Crystal record: Cs2RuF2I4 (I4/mmm)

This crystal was modelled from Cs2RuF2Br4 (I4/mmm; itself a constructed crystal) by replacing Br by I.

How was it computed?
We optimised the atoms and lattice with plane-wave HSE06 in VASP, keeping the symmetry. For comparison we relaxed it with r2SCAN (VASP).

Computing times, on virtual CPUs of a shared Intel Xeon server
Method | k-points | One run
HSE06 (VASP) | 2×2×2 | 5.6 min on 16 CPUs
r2SCAN (VASP) | 5×5×5 | 7.6 min on 16 CPUs
r2SCAN0 (VASP) | 2×2×2 | 11 min on 12 CPUs
One run is the wall time to compute the 9-atom cell from scratch, at fixed geometry with those k-points, plus any analysis of its bands, orbitals and charges, which differs between methods. Semilocal runs correct the energies, forces and stresses of HSE06 (VASP) and r2SCAN0 (VASP) for a coarse k-mesh, and a single run's time leaves them out.

A machine-learned potential finds that this structure, once disturbed, distorts and gains at least 15 meV per atom. Spin-orbit coupling is left out of the properties listed below, though the crystal holds I. The formation energy's elemental references include the I2 molecule. The HSE06 k-mesh is coarse, which can put its gap about 0.05 eV off. The spins were started parallel, and another order may lie lower.

What does the calculation predict?
Property | Method and value
Band gap (eV) | HSE06 gives 1.80, r2SCAN gives 0.99
Formation energy (eV/atom) | HSE06 gives −1.460, r2SCAN gives −1.540
Spin moment per atom (μB) | HSE06 gives 0.22, r2SCAN gives 0.22
Volume per atom (Å³) | HSE06 gives 41.40, r2SCAN gives 40.18

r2SCAN0 typically makes a semiconductor's gap 0.7 eV too wide. The hybrid r2SCAN0 in the program VASP disagrees on the band gap, giving 2.50 eV. PBEsol in the program VASP disagrees on the band gap, giving 0.33 eV. PBEsol+DMFT in the program w2dynamics has no result, as its self-consistent loop didn't settle.

What is known of its stability?
At 0 K, the machine-learned potential SevenNet-0 finds it unstable, with imaginary vibration at the zone centre (down to 33i cm⁻¹).

Where are the atoms?
The crystal is tetragonal (I4/mmm). Its primitive cell in JSON:
{"lattice_angstrom": [[-4.1479, 4.1479, 5.4141], [4.1479, -4.1479, 5.4141], [4.1479, 4.1479, -5.4141]], "species": ["F", "F", "I", "I", "I", "I", "Ru", "Cs", "Cs"], "fractional": [[0.1732, 0.1732, 0.0], [0.8268, 0.8268, 0.0], [0.2318, 0.2318, 0.4636], [0.7682, 0.7682, 0.5364], [0.2318, 0.7682, 0.0], [0.7682, 0.2318, 0.0], [0.0, 0.0, 0.0], [0.75, 0.25, 0.5], [0.25, 0.75, 0.5]]}